Relaxed structures: Fm-3m Cu(100) on I4/mmm Ba4As2O(001)

4 cells of Cu(100) on 1 of Ba4As2O(001), with [01-1] along [010]; the film is strained by +1.8% and +1.8% in the plane and −2.6% along its normal. The learned potential PET-MAD placed the film on the substrate, for up to three pairs of terminations. DFT then relaxed up to 6 Å on each side of the interface, with the rest of the substrate held and the rest of the film rigid, and the same atoms of each slab alone.

The interface (6 As, 12 Ba, 28 Cu and 3 O atoms), relaxed in r2SCAN+rVV10:
49
Lattice="5.1361 0 0 0 5.1361 0 0 0 50.4" pbc="T T F"
Ba 0.001 0.014 7.364
As 2.565 2.566 8.097
O 0.003 0.004 9.928
Ba 2.565 0.003 10.34
Ba 5.133 2.574 10.344
As 2.568 2.568 12.834
Ba 0 0 13.513
Ba 2.568 2.568 16.094
As 0 0 16.773
Ba 2.568 0 19.114
Ba 0 2.568 19.114
O 2.568 2.568 19.114
As 0 0 21.455
Ba 2.568 2.568 22.134
Ba 0 0 24.715
As 2.568 2.568 25.394
O 0.004 0.001 27.486
Ba 2.571 0.005 27.597
Ba 5.135 2.57 27.767
As 2.572 2.574 30.179
Ba 0.014 5.135 30.474
Cu 1.315 2.596 32.581
Cu 3.802 2.596 32.571
Cu 1.322 0.034 33.02
Cu 3.78 0.034 33.008
Cu 5.119 1.395 34.475
Cu 5.119 3.804 34.47
Cu 2.555 1.385 34.571
Cu 2.555 3.814 34.565
Cu 1.25 0.032 36.248
Cu 3.857 0.032 36.25
Cu 1.257 2.601 36.303
Cu 3.849 2.601 36.304
Cu 2.553 1.317 38.016
Cu 5.121 1.317 38.016
Cu 2.553 3.885 38.016
Cu 5.121 3.885 38.016
Cu 1.27 0.033 39.722
Cu 3.838 0.033 39.722
Cu 1.27 2.601 39.722
Cu 3.838 2.601 39.722
Cu 2.553 1.315 41.46
Cu 5.12 1.315 41.46
Cu 2.553 3.883 41.46
Cu 5.12 3.883 41.46
Cu 1.269 0.031 43.134
Cu 3.837 0.031 43.134
Cu 1.269 2.599 43.134
Cu 3.837 2.599 43.134

The slab of I4/mmm Ba4As2O(001) alone (6 As, 12 Ba and 3 O atoms), relaxed in r2SCAN+rVV10:
21
Lattice="5.1361 0 0 0 5.1361 0 0 0 38.4" pbc="T T F"
Ba 0.001 0.014 7.449
As 2.565 2.566 8.182
O 0.003 0.004 10.013
Ba 2.565 0.003 10.425
Ba 5.133 2.574 10.429
As 2.568 2.568 12.919
Ba 0 0 13.598
Ba 2.568 2.568 16.179
As 0 0 16.858
Ba 2.568 0 19.199
Ba 0 2.568 19.199
O 2.568 2.568 19.199
As 0 0 21.54
Ba 2.568 2.568 22.219
Ba 0 0 24.8
As 2.568 2.568 25.479
Ba 2.572 0.002 27.969
Ba 0.001 2.568 27.967
O 0.005 5.135 28.347
As 2.568 2.568 30.212
Ba 0.012 5.134 30.896

The strained slab of Fm-3m Cu(100) alone (28 Cu atoms), relaxed in r2SCAN+rVV10:
28
Lattice="5.1361 0 0 0 5.1361 0 0 0 24" pbc="T T F"
Cu 1.269 0.038 6.835
Cu 3.837 0.037 6.835
Cu 1.269 2.607 6.835
Cu 3.838 2.606 6.836
Cu 2.553 1.322 8.518
Cu 5.121 1.321 8.518
Cu 2.553 3.89 8.519
Cu 5.121 3.89 8.519
Cu 1.269 0.038 10.269
Cu 3.837 0.038 10.268
Cu 1.269 2.606 10.268
Cu 3.837 2.606 10.268
Cu 2.553 1.322 12.001
Cu 5.121 1.322 12.001
Cu 2.553 3.89 12.001
Cu 5.121 3.89 12.001
Cu 1.269 0.038 13.708
Cu 3.837 0.038 13.708
Cu 1.269 2.606 13.708
Cu 3.837 2.606 13.708
Cu 2.552 1.32 15.445
Cu 5.12 1.32 15.445
Cu 2.552 3.888 15.445
Cu 5.12 3.888 15.445
Cu 1.269 0.036 17.119
Cu 3.837 0.036 17.119
Cu 1.269 2.604 17.119
Cu 3.837 2.604 17.119
